Relaxed structures: BaHf on amorphous Al2O3

The learned potential PET-MAD made the oxide and the electrode by melting and quenching. DFT then relaxed the atoms toward forces of 0.1 eV/Å.

A periodic stack of oxide and electrode (Al58Ba14Hf14O87), relaxed in r2SCAN:
173
Lattice="10.5 0 0 0 10.5 0 0 0 25.9723" pbc="T T T"
Al 2.158 6.386 0.013
O 8.533 2.672 0.126
Al 2.769 9.366 0.072
O 0.498 6.782 0.379
O 6.129 6.892 0.421
O 8.553 8.487 0.429
O 4.134 10.326 0.388
Al 1.341 3.154 0.54
O 8.732 5.919 0.544
Al 8.254 10.328 0.602
Al 4.415 1.473 0.709
O 3.115 2.694 0.689
Al 4.834 5.931 1.153
O 0.814 1.494 1.306
O 10.374 4.002 1.279
Al 7.178 7.927 1.372
O 1.682 9.204 1.388
O 3.224 6.524 1.542
Al 10.161 5.733 1.726
O 6.906 9.609 1.794
O 8.926 0.852 1.918
Al 9.058 2.685 1.873
O 5.497 1.482 2.127
O 7.587 3.537 2.514
O 5.485 5.073 2.509
Al 0.069 0.879 2.831
O 6.984 7.106 2.909
Al 6.206 0.082 3.027
O 0.826 6.317 2.973
Al 7.348 5.272 3.1
Al 1.604 9.397 3.074
Al 2.522 6.579 3.155
Al 6.225 2.663 3.252
O 9.083 5.63 3.287
O 10.055 2.459 3.478
O 1.871 0.585 3.586
O 10.347 9.692 3.575
O 2.425 8.141 4.009
O 3.031 5.183 4.098
O 6.911 1.268 4.199
O 4.809 3.16 4.19
Al 4.855 4.968 4.2
O 5.478 9.438 4.196
Al 10.3 6.201 4.44
Al 6.248 7.797 4.351
O 6.723 4.766 4.709
O 4.925 6.691 4.859
Al 10.306 3.061 5.094
Al 2.047 0.85 5.319
Al 10.051 9.4 5.325
O 0.488 4.769 5.353
O 0.08 7.64 5.479
O 7.41 7.76 5.574
Al 2.304 4.879 5.719
O 3.817 0.997 5.755
Al 2.005 8.225 5.808
Al 4.892 10.04 5.843
Al 7.514 1.259 5.926
O 1.094 2.184 5.87
Al 4.571 2.635 5.853
O 8.719 2.813 5.895
O 1.251 9.85 5.948
O 8.858 10.42 6.144
Al 7.433 4.034 6.179
O 3.772 8.763 6.345
O 2.519 6.552 6.424
O 6.237 2.709 6.502
O 3.605 3.965 6.471
Al 4.263 7.068 6.488
O 6.375 10.457 6.689
Al 7.181 6.983 7.097
O 7.885 5.365 7.192
O 5.486 6.762 7.657
Al 7.841 9.906 7.814
O 7.976 8.136 8.159
Ba 10.457 1.768 8.422
Ba 10.112 6.292 8.4
Ba 5.125 4.371 9.035
Hf 7.331 1.3 10.089
Ba 5.893 8.276 10.11
Hf 8.237 4.033 10.949
Ba 9.365 9.255 10.92
Ba 2.476 7.311 11.699
Ba 3.277 1.574 11.785
Hf 0.654 4.211 11.829
Hf 9.088 6.451 12.237
Hf 9.339 1.824 12.313
Hf 6.167 5.466 12.693
Hf 6.569 2.461 12.843
Hf 3.11 4.454 13.856
Ba 6.359 9.368 13.997
Hf 8.612 4.266 14.093
Hf 0.79 2.575 14.208
Hf 0.61 5.776 14.226
Ba 0.221 9.579 14.863
Hf 8.185 1.822 15.325
Hf 5.912 4.001 15.299
Ba 8.213 6.67 16.62
Ba 3.138 7.054 16.638
Ba 4.073 1.696 16.946
Ba 0.653 3.619 17.301
Hf 7.381 3.24 17.937
Al 5.595 5.459 18.256
O 8.823 4.504 18.446
O 1.724 5.869 18.636
O 9.42 7.495 18.84
O 6.471 6.96 18.946
O 3.562 3.232 19.086
O 6.147 1.953 19.18
Al 3.176 4.987 19.322
O 7.15 9.302 19.429
Al 0.387 6.723 19.467
Ba 9.967 10.378 19.715
Al 7.931 7.699 19.816
Al 6.578 0.394 19.971
Al 5.121 3.252 20.029
Al 9.49 3.886 20.03
Al 5.46 8.325 19.956
O 3.837 7.669 20.064
O 5.019 10.11 20.474
O 10.417 5.388 20.588
O 1.048 7.98 20.608
O 2.655 4.648 21.048
O 7.817 0.842 21.083
O 5.508 4.606 21.115
O 8.386 3.713 21.328
Al 2.703 7.551 21.399
O 6.388 7.623 21.362
O 8.858 7.82 21.386
O 4.483 2.201 21.465
Al 4.061 0.366 21.728
Al 1.121 5.093 21.837
Al 5.569 6.097 21.944
O 2.386 1.041 22.048
Al 2.753 2.975 21.962
Al 8.045 2.246 22.079
Al 10.43 7.785 22.262
O 1.076 3.453 22.457
O 3.02 9.075 22.523
O 1.33 6.673 22.61
O 4.008 6.708 22.565
O 0.121 9.621 22.683
Al 7.678 7.782 22.775
Al 1.751 10.232 23.049
O 9.403 1.622 23.116
O 4.954 0.503 23.274
Al 5.077 2.292 23.296
O 7.677 9.54 23.325
O 6.827 2.426 23.362
O 6.709 6.327 23.385
O 3.616 3.285 23.542
Al 9.215 10.394 23.57
Al 10.43 2.998 23.673
Al 3.941 7.992 23.731
O 9.328 7.502 23.802
O 9.724 4.458 24.197
Al 6.176 10.077 24.194
O 5.424 8.551 24.31
O 1.827 10.294 24.807
O 0.869 2.312 24.969
Al 6.217 5.793 24.954
Al 6.989 2.453 25.188
O 7.036 4.318 25.238
O 2.89 7.784 25.151
O 5.166 2.439 25.323
Al 3.636 3.745 25.257
O 9.625 10.476 25.295
O 7.013 0.571 25.435
O 4.586 5.237 25.499
Al 9.508 7.279 25.527
Al 8.766 4.378 25.592
Al 0.625 0.738 25.718
O 2.088 4.664 25.664

A periodic stack of oxide and electrode (Al58Ba14Hf14O87), relaxed in r2SCAN:
173
Lattice="10.5 0 0 0 10.5 0 0 0 26.2009" pbc="T T T"
O 10.078 0.746 0.145
Al 5.538 2.424 0.107
O 7.782 4.939 0.09
O 7.288 2.442 0.511
O 2.26 9.631 0.498
O 6.905 7.477 0.711
O 2.515 1.581 0.791
Al 2.252 7.73 0.815
Al 8.42 1.115 0.947
O 4.151 7.831 1.05
Al 0.443 9.766 1.028
O 0.268 3.021 1.421
O 5.205 3.494 1.462
Al 6.984 4.13 1.473
Al 1.478 4.492 1.563
O 2.308 6.171 1.705
O 0.709 8.141 1.834
Al 2.621 0.507 2.216
O 10.453 5.249 2.282
Al 7.263 7.197 2.467
O 0.906 0.228 2.626
O 8.71 0.623 2.552
O 6.643 5.559 2.583
Al 9.727 3.675 2.666
Al 4.516 8.226 2.744
O 7.996 3.596 2.798
Al 4.17 3.264 2.894
Al 0.04 6.898 2.899
O 2.657 4.165 2.997
O 3.656 9.705 3.144
O 3.659 1.622 3.277
O 8.834 7.287 3.346
O 6.217 8.438 3.268
Al 2.696 5.904 3.386
Al 10.039 0.86 3.629
O 4.124 6.811 3.8
O 10.12 2.636 4.054
O 5.194 3.817 4.239
Al 7.018 4.527 4.168
O 1.271 6.536 4.221
Al 4.148 0.389 4.445
O 5.92 0.389 4.91
O 9 5.083 4.897
Al 6.425 9.166 4.941
O 6.755 6.146 5.109
Al 8.487 6.798 5.137
O 9.771 0.167 5.261
O 7.474 3.105 5.338
Al 9.219 3.436 5.385
Al 5.066 6.649 5.352
O 7.904 8.575 5.624
Al 4.35 3.739 5.833
O 5.042 8.39 5.793
O 3.309 0.168 5.959
Al 6.591 1.723 6.003
O 2.809 2.929 6.002
Al 1.126 6.645 6.017
O 10.007 7.419 6.03
Al 9.519 9.118 6.186
O 4.345 5.405 6.316
O 2.326 7.778 6.595
O 10.123 2.678 6.712
O 5.15 2.432 6.76
Al 9.447 1.009 6.938
Al 1.34 3.338 6.921
O 1.201 5.099 6.882
Al 3.556 9.052 6.875
O 7.719 1.145 7.178
Al 3.407 1.513 7.359
O 9.937 9.977 7.668
O 1.87 2.225 8.198
Ba 3.289 6.083 8.605
Ba 6.554 2.898 9.422
Ba 1.485 9.983 9.493
Ba 5.621 9.66 9.653
Ba 9.278 6.664 10.173
Ba 1.257 3.19 10.683
Hf 3.528 7.499 11.752
Hf 4.727 4.559 11.995
Hf 6.335 6.896 12.074
Hf 3.613 1.314 12.338
Ba 8.511 10.365 12.434
Hf 7.96 4.471 12.767
Hf 0.997 6.409 13.071
Hf 2.119 9.322 13.343
Hf 5.816 2.325 13.641
Hf 5.103 9.429 13.553
Hf 8.446 7.163 13.84
Hf 3.104 3.735 14.159
Hf 3.544 6.854 14.492
Hf 5.981 5.184 14.634
Ba 0.2 1.599 14.908
Hf 3.523 0.868 15.224
Ba 9.801 4.892 16.061
Ba 1.24 8.618 16.715
Ba 6.81 1.792 16.975
Ba 6.358 8.133 17.156
Ba 3.402 4.194 17.73
Al 2.912 0.718 18.297
Al 9.985 1.988 18.469
O 4.688 1.119 18.779
O 7.28 10.369 18.809
O 1.999 9.833 18.961
O 8.117 7.862 19.289
O 9.954 0.442 19.463
O 0.171 3.256 19.493
O 4.917 8.928 19.569
Al 5.721 10.422 19.575
Al 8.611 9.605 19.763
O 2.643 1.853 19.868
O 4.987 3.653 19.928
Al 0.826 10.037 20.196
Al 4.389 2.061 20.407
Ba 0.349 6.138 20.417
O 5.591 6.548 20.36
Al 7.389 6.858 20.476
Al 1.439 2.898 20.596
O 10.146 8.793 20.72
Al 5.76 4.858 20.843
O 7.538 5.056 20.844
Al 4.442 7.86 20.817
O 2.289 4.41 20.938
O 5.648 0.885 21.091
O 2.737 7.598 21.203
O 8.034 9.988 21.463
O 7.957 2.412 21.742
O 1.576 10.185 21.86
Al 7.205 0.923 22.006
O 7.971 7.428 22.02
Al 8.313 4.026 22.101
O 3.979 2.544 22.2
O 0.962 2.358 22.261
Al 3.375 4.225 22.281
O 9.934 4.624 22.416
O 5.274 8.396 22.405
Al 1.805 8.465 22.413
Al 9.229 8.893 22.395
O 5.008 4.962 22.509
O 0.231 7.837 23.038
Al 0.94 0.8 23.114
Al 0.64 3.761 23.314
Al 6.823 7.921 23.266
O 9.911 10.48 23.425
Al 4.863 1.778 23.5
O 2.238 4.601 23.609
Al 4.246 9.168 23.63
O 6.407 0.816 23.657
O 7.542 4.31 23.725
O 2.714 8.529 23.86
O 3.883 0.369 23.979
O 8.14 8.838 24.02
Al 5.798 4.871 24.159
O 6.586 6.605 24.492
O 1.618 1.3 24.688
O 5.183 3.139 24.69
O 10.274 3.338 24.833
Al 0.242 7.397 24.765
Al 8.873 4.425 24.922
O 5.428 8.827 24.939
O 9.457 6.181 24.98
Al 9.201 10.012 24.995
Al 2.701 5.312 25.203
Al 6.22 10.399 25.227
O 4.444 5.771 25.259
O 1.729 6.795 25.521
Al 2.997 0.515 25.623
Al 7.928 6.66 25.733
O 10.251 8.793 25.749
Al 5.281 7.288 25.945
O 7.753 10.41 26.018
Al 0.937 2.328 26.101
O 4.97 0.774 26.18
O 2.046 4.024 26.173

A periodic stack of oxide and electrode (Al58Ba14Hf14O87), relaxed in r2SCAN:
173
Lattice="10.5 0 0 0 10.5 0 0 0 27.8001" pbc="T T T"
O 8.752 8.648 0.235
O 1.039 0.964 0.42
O 6.492 0.308 0.509
O 8.68 2.157 0.648
O 6.154 7.689 0.601
Al 6.884 6.127 0.816
Al 9.846 7.429 0.946
Al 7.079 9.14 0.864
Al 10.232 1.722 1.324
Al 2.55 1.634 1.395
Al 3.83 6.23 1.411
O 5.39 5.245 1.513
Al 2.378 8.954 1.604
O 8.413 6.58 1.779
Al 7.532 1.179 1.897
O 0.875 7.902 1.878
O 3.545 2.979 2.095
O 3.651 7.849 2.323
O 2.723 0.064 2.35
O 6.457 2.452 2.441
Al 5.203 3.619 2.416
O 1.073 2.339 2.518
O 2.566 5.429 2.454
O 7.394 9.84 2.524
O 9.325 1.086 2.751
Al 1.43 6.633 3.107
O 10.423 5.788 3.408
Al 8.691 6.195 3.435
Al 2.744 3.808 3.508
Al 0.107 1.544 3.851
O 4.509 4.315 3.99
Al 2.784 0.42 4.085
Al 4.052 8.007 4.136
Al 7.371 9.113 4.112
O 8.297 4.662 4.247
O 8.613 7.757 4.29
O 5.931 8.076 4.329
O 2.131 7.564 4.437
O 3.159 2.085 4.513
O 1.084 0.272 4.683
Al 10.295 4.634 4.791
O 3.842 9.702 4.778
O 1.683 4.524 4.879
O 10.263 2.814 4.974
Al 4.6 5.116 5.538
O 7.477 10.289 5.493
O 6.064 2.624 5.644
Al 7.32 4.02 5.573
O 4.244 6.829 5.564
Al 4.265 2.373 5.862
Al 5.982 7.33 6.013
Al 9.182 7.383 5.974
O 6.275 5.398 6.051
O 9.783 5.744 6.103
Al 1.762 7.582 6.178
O 0.106 8.396 6.238
Al 7.226 1.392 6.302
Al 0.771 10.05 6.321
O 8.331 2.861 6.623
O 3.699 3.961 6.575
Al 4.026 9.83 6.594
Al 10.127 2.467 6.723
Al 1.957 4.559 6.691
O 7.604 7.693 6.691
O 4.135 1.021 6.935
O 2.342 9.201 6.88
O 10.408 0.799 7.146
O 5.408 8.807 7.054
O 1.983 6.231 7.244
Al 7.213 9.436 7.35
O 0.702 3.615 7.465
O 6.965 0.686 7.856
Ba 9.239 5.046 9.101
Ba 5.356 2.13 9.308
Ba 9.394 0.112 9.638
Ba 2.079 7.378 9.745
Ba 6.16 8.229 10.182
Ba 1.906 3.114 11.811
Hf 7.95 2.07 12.316
Hf 4.195 6.33 12.41
Hf 9.81 7.138 12.396
Hf 5.627 0.393 12.566
Hf 7.057 5.98 12.605
Hf 5.376 3.547 12.787
Hf 9.543 4.521 13.087
Hf 8.437 9.599 13.061
Ba 2.112 9.536 13.369
Hf 5.912 8.347 14.043
Hf 9.908 1.788 14.247
Hf 7.421 3.645 14.911
Hf 7.215 0.712 14.972
Hf 5.391 5.677 14.977
Ba 1.719 5.808 15.113
Hf 8.371 6.618 15.092
Ba 3.765 2.068 15.685
Ba 9.822 9.481 16.622
Ba 9.97 3.001 17.576
Ba 5.796 9.068 17.61
Ba 6.088 5.038 18.659
Ba 1.294 6.983 19.376
O 9.202 1.515 19.581
Al 8.583 10.322 19.942
O 6.806 3.368 20.589
Al 8.223 2.338 20.762
O 2.466 9.431 20.751
O 10.165 9.608 20.808
O 7.074 6.152 20.966
O 9.891 6.623 21.045
O 3.32 6.614 21.097
O 4.8 1.331 21.225
O 7.511 0.744 21.294
O 1.447 1.79 21.289
O 5.368 8.841 21.256
O 9.346 3.654 21.443
Al 8.627 5.432 21.447
Al 1.14 10.419 21.351
O 3.792 3.67 21.538
Al 3.599 8.34 21.492
Al 5.494 2.971 21.618
Al 3.18 1.95 21.696
Al 5.96 0.022 21.788
Al 6.69 7.67 21.773
Al 9.717 8.212 21.876
Al 0.482 3.219 22.118
Al 3.076 5.219 22.154
O 8.081 8.572 22.194
O 1.282 4.878 22.449
O 1.066 10.227 23.096
O 8.788 5.724 23.231
O 0.379 7.722 23.238
O 3.282 8.228 23.232
O 3.196 1.494 23.401
O 5.699 2.893 23.366
Al 0.099 5.978 23.44
O 5.621 0.016 23.511
O 6.154 7.312 23.461
O 4.027 5.482 23.697
O 0.537 2.602 23.779
Al 4.473 7.2 24.085
Al 1.685 8.714 24.105
Al 1.658 1.013 24.19
Al 4.79 1.532 24.28
Al 7.484 6.395 24.336
Al 5.176 4.234 24.476
O 6.47 5.188 25.012
O 0.308 5.339 25.091
Al 5.835 9.645 25.091
O 2.268 10.041 25.213
O 4.164 3.047 25.299
Al 0.486 3.432 25.426
O 2.075 7.375 25.451
O 4.7 8.237 25.541
O 8.617 6.993 25.6
O 7.395 9.408 25.671
O 5.079 0.586 25.794
O 1.499 1.812 25.845
O 10.391 9.565 26.118
O 9.403 3.664 26.233
Al 8.867 8.755 26.209
Al 9.292 5.521 26.431
Al 2.926 2.767 26.476
Al 1.583 5.972 26.521
O 1.871 4.178 26.558
Al 3.254 8.106 26.582
Al 1.302 10.41 26.713
O 6.379 2.771 27.006
Al 5.458 1.368 27.322
Al 7.965 3.305 27.28
O 0.038 6.325 27.498
O 7.878 5.095 27.56
O 3.099 6.58 27.606
O 3.654 1.735 27.723
O 2.493 9.273 27.683

A periodic stack of oxide and electrode (Al58Ba14Hf14O87), relaxed in r2SCAN:
173
Lattice="10.5 0 0 0 10.5 0 0 0 26.8412" pbc="T T T"
O 8.98 5.261 0.023
O 8.319 10.247 0.2
Al 5.014 4.572 0.515
Al 7.747 6.504 0.609
O 8.268 2.128 0.739
O 5.513 2.831 0.75
O 6.005 5.939 0.832
O 3.292 4.758 1.017
O 3.851 7.901 1.047
O 4.708 0.199 1.164
Al 2.253 7.048 1.291
Al 3.108 9.624 1.302
Al 0.896 1.596 1.397
O 0.829 5.812 1.434
O 6.99 8.079 1.486
Al 8.579 0.409 1.788
Al 6.997 2.636 1.827
O 2.266 0.594 2.008
O 1.66 3.002 2.012
Al 5.378 7.423 1.951
O 1.605 8.609 2.009
O 8.653 6.396 2.209
O 9.285 9.336 2.442
O 10.033 1.258 2.462
O 7.038 0.936 2.636
Al 2.259 4.606 2.583
Al 5.439 0.156 2.818
Al 8.184 8.027 2.756
O 6.979 3.951 2.896
Al 10.209 5.841 2.87
O 2.836 6.331 2.985
O 5.117 8.944 3.062
Al 2.818 1.947 3.166
Al 0.338 8.847 3.238
O 3.466 3.616 3.546
O 5.733 6.581 3.631
O 4.358 1.179 3.79
O 0.747 4.774 3.863
O 10.191 7.317 3.903
Al 10.442 1.117 4.126
Al 6.783 5.136 4.154
O 1.592 1.615 4.45
O 7.688 8.226 4.478
Al 3.277 6.783 4.629
Al 5.862 8.37 4.585
O 0.074 9.926 4.637
O 8.239 5.634 5.046
O 9.039 1.641 5.072
Al 4.117 3.907 5.143
O 6.042 10.193 5.092
Al 8.952 7.182 5.253
O 2 7.885 5.268
O 5.803 4.312 5.462
Al 7.465 0.704 5.609
Al 4.726 1.011 5.585
Al 1.194 4.684 5.587
O 2.98 5.235 5.571
O 4.458 7.869 5.588
O 3.634 2.499 6.11
O 3.272 0.072 6.21
Al 2.036 1.554 6.207
O 6.256 1.809 6.293
Al 9.943 9.878 6.347
O 0.883 3.135 6.397
Al 3.148 8.835 6.372
O 9.883 8.11 6.518
Al 9.822 2.257 6.614
Al 1.018 7.409 6.725
O 0.541 5.764 6.775
O 8.354 10.372 6.844
O 0.438 0.776 6.92
Al 6.67 3.49 7.016
O 8.474 3.07 7.326
O 2.201 8.225 7.741
Ba 3.56 4.256 8.732
Ba 9.468 4.859 8.998
Ba 7.059 0.817 9.092
Ba 2.6 8.157 10.348
Ba 0.551 0.793 10.544
Ba 6.972 7.735 11.031
Hf 6.286 3.611 11.267
Hf 4.019 1.524 11.389
Hf 4.38 5.583 12.219
Hf 2.046 3.585 12.312
Hf 9.021 2.908 12.57
Hf 6.643 0.838 12.731
Hf 4.444 9.224 13.009
Ba 0.011 6.693 13.091
Hf 6.954 5.151 13.608
Hf 2.355 1.004 13.709
Hf 9.396 0.308 13.93
Hf 4.688 3.065 13.858
Hf 7.033 8.821 14.382
Hf 7.501 2.352 15.068
Hf 5.052 0.37 15.31
Ba 4.158 6.503 15.394
Ba 0.713 3.132 15.807
Ba 1.195 9.228 16.129
Ba 8.452 6.026 16.917
Ba 5.151 3.126 17.828
Ba 8.37 10.333 18.089
Ba 4.651 8.528 19.088
O 9.608 5.794 19.203
Al 10.036 7.532 19.435
O 0.102 0.3 19.813
O 8.01 1.499 20.304
O 1.186 7.874 20.321
O 2.981 10.162 20.344
Al 1.259 9.672 20.421
Al 3.858 1.294 20.526
Al 9.484 4.677 20.519
O 8.815 8.18 20.559
Al 9.683 1.416 20.75
O 5.239 2.734 20.664
O 10.355 3.068 20.686
O 7.676 4.218 20.654
O 6.226 7.044 21.033
Al 6.957 2.641 21.085
O 2.818 2.795 21.133
O 0.961 5.354 21.204
Al 1.344 3.642 21.484
Al 2.102 6.755 21.482
O 3.517 5.475 21.575
O 3.624 7.913 21.646
Al 4.269 3.843 21.714
Al 7.521 8.213 21.692
Al 7.356 5.615 21.871
O 9.134 5.399 22.136
Al 4.821 6.606 22.146
O 1.436 9.874 22.207
O 4.219 0.586 22.311
Al 3.232 9.575 22.254
O 7.037 9.724 22.295
O 5.811 4.857 22.365
O 9.578 0.811 22.474
O 6.787 1.921 22.811
Al 7.88 0.511 23.014
Al 0.157 5.598 23.031
O 7.519 7.083 23.097
O 0.884 3.898 23.175
O 1.355 6.968 23.204
Al 0.433 0.117 23.391
O 4.414 3.213 23.428
Al 5.105 1.597 23.456
O 4.976 6.514 23.974
O 3.246 8.962 24.011
Al 5.265 4.69 24.188
O 1.174 1.484 24.285
Al 0.455 3.084 24.639
Al 6.613 7.048 24.615
Al 1.721 8.039 24.633
O 8.213 0.203 24.735
O 9.989 5.532 24.683
O 0.736 9.557 24.798
O 6.921 5.041 24.892
O 4.963 0.833 25.111
O 9.22 2.883 25.088
O 5.935 8.796 25.226
Al 4.364 9.579 25.214
Al 8.579 4.591 25.276
Al 1.624 0.489 25.724
O 4.352 4.354 25.708
Al 7.582 9.284 25.814
O 7.874 7.501 25.89
O 1.158 4.087 25.966
Al 8.894 1.311 26.116
O 1.53 7.042 26.174
O 2.921 9.896 26.344
O 2.898 2.018 26.439
Al 2.793 3.784 26.427
Al 0.278 5.675 26.396
O 0.235 1.108 26.687
Al 4.565 1.487 26.785

A periodic stack of oxide and electrode (Al58Ba14Hf14O87), relaxed in r2SCAN:
173
Lattice="10.5 0 0 0 10.5 0 0 0 25.848" pbc="T T T"
O 7.642 8.513 0.095
Al 9.898 3.482 0.405
O 1.951 6.05 0.497
O 7 5.734 0.702
Al 0.293 6.471 0.716
O 4.333 1.841 1.139
O 1.198 3.346 1.053
O 4.151 4.692 1.216
O 9.152 2.03 1.258
Al 5.006 0.044 1.445
O 6.567 3.291 1.403
O 9.881 5.064 1.401
O 2.47 9.701 1.419
O 6.787 0.344 1.463
Al 10 0.459 1.599
Al 7.365 9.117 1.783
Al 7.495 1.885 1.862
Al 2.837 5.653 1.937
O 5.57 8.764 1.874
O 0.328 7.724 2.038
Al 4.904 3.268 2.051
O 0.903 1.145 2.349
O 9.034 9.706 2.443
Al 7.051 5.957 2.466
Al 1.86 8.457 2.519
O 3.151 7.279 2.658
O 7.848 7.546 2.676
Al 1.339 2.956 2.772
Al 2.492 0.475 2.886
O 4.294 0.227 3.109
Al 4.815 7.754 3.09
Al 9.624 4.812 3.152
O 7.9 4.649 3.319
O 2.104 4.796 3.318
Al 9.471 7.978 3.285
O 5.543 6.162 3.367
O 7.528 1.939 3.599
O 2.692 2.163 3.576
O 10.396 3.355 3.778
O 5.372 3.528 3.765
O 1.686 9.62 3.88
O 9.83 6.27 4.01
Al 7.165 3.519 4.5
O 4.834 8.693 4.571
Al 4.958 10.461 4.746
Al 4.968 4.92 4.856
O 9.798 0.67 5.045
Al 8.015 0.991 5.013
O 9.949 8.428 4.996
Al 2.357 5.285 5.07
Al 2.881 2.297 5.313
Al 10.203 2.422 5.332
O 3.84 6.287 5.342
Al 0.491 9.82 5.269
O 6.546 0.21 5.458
O 3.471 3.937 5.61
O 8.436 2.7 5.731
Al 10.066 6.728 5.71
O 3.689 0.764 5.768
O 6.504 4.701 5.757
O 1.282 2.452 6.027
O 1.151 6.045 6.037
Al 4.644 7.716 6
O 6.154 7.318 6.684
O 1.28 9.818 6.801
O 8.877 6.345 6.933
Al 7.095 5.92 7.12
O 3.847 8.734 7.146
Al 2.947 10.273 7.265
Ba 2.402 6.734 8.402
Ba 6.298 9.32 8.359
Ba 7.809 2.936 8.493
Ba 2.497 2.977 8.555
Hf 9.007 6.148 9.298
Ba 0.403 10.064 9.549
Hf 6.148 6.062 10.292
Hf 0.484 4.116 10.764
Hf 8.041 7.889 11.599
Hf 0.17 6.848 11.832
Ba 4.803 2.851 11.884
Hf 8.402 4.913 12.012
Hf 2.976 5.745 12.041
Ba 8.57 1.364 12.402
Ba 4.123 9.144 12.365
Hf 5.873 5.961 13.2
Hf 0.672 4.61 13.666
Hf 10.328 9.11 13.747
Hf 8.94 6.629 14.341
Ba 1.733 1.37 14.411
Hf 1.714 7.048 14.518
Hf 3.664 4.684 14.71
Hf 7.142 4.102 14.961
Ba 7.55 0.496 16.205
Ba 5.352 7.388 16.809
Ba 0.325 5.09 17.571
Al 7.827 3.464 17.93
Ba 4.574 3.206 18.013
Ba 1.158 9.37 18.057
O 4.705 5.888 18.846
O 3.78 8.582 19.011
O 8.319 2.032 19.059
O 6.815 4.247 19.127
O 6.997 7.238 19.052
Al 4.851 10.089 19.113
O 2.628 4.409 19.188
O 6.806 10.011 19.21
Al 3.045 6.141 19.333
O 1.47 7.035 19.334
O 9.584 8.523 19.622
O 0.203 3.336 19.712
Al 6.276 5.791 19.652
Al 7.834 8.568 19.717
O 0.491 0.713 20.005
Al 7.146 1.096 20.023
Al 9.698 1.894 20.305
Al 1.832 3.363 20.288
O 9.671 5.752 20.335
Al 0.018 7.234 20.378
O 5.669 1.78 20.652
Al 3.473 8.435 20.731
O 2.683 1.937 21.032
O 4.677 9.739 21.038
O 8.466 0.632 21.128
O 3.398 6.673 21.11
Al 1.573 0.522 21.305
Al 10.271 4.497 21.347
O 2.069 9.28 21.409
O 7.533 8.523 21.521
O 6.276 5.859 21.566
Al 4.335 2.175 21.691
O 1.611 4.48 21.686
O 9.796 2.851 21.869
O 4.406 3.943 22.057
Al 3.103 5.257 22.167
O 0.238 7.451 22.246
Al 6.564 7.381 22.423
Al 8.28 9.934 22.376
Al 6.052 4.431 22.655
Al 5.137 10.075 22.704
O 7.3 3.211 22.79
O 0.785 0.243 22.901
Al 1.036 8.928 22.89
O 9.629 5.057 23.007
O 5.092 8.271 23.109
O 6.778 0.023 23.157
O 4.397 1.165 23.182
Al 9.475 6.739 23.437
Al 9.14 3.349 23.47
O 9.362 9.099 23.503
Al 7.169 1.665 23.693
O 3.29 5.929 23.776
O 7.586 6.923 23.806
O 8.883 1.434 23.906
Al 3.806 7.59 24.189
O 2.376 8.736 24.258
Al 0.064 0.991 24.374
O 5.755 4.776 24.414
O 0.261 2.874 24.645
O 3.46 3.316 24.871
O 6.203 2.248 24.999
Al 4.511 1.744 25.074
O 10.015 7.211 25.144
O 1.863 1.027 25.157
O 8.53 3.859 25.16
Al 4.118 5.083 25.203
Al 9.222 8.848 25.232
Al 1.893 2.775 25.4
Al 6.667 7.048 25.418
O 4.848 6.971 25.458
Al 2.662 10.016 25.536
O 4.399 10.399 25.518
Al 6.86 4.026 25.651
O 10.128 10.284 25.774
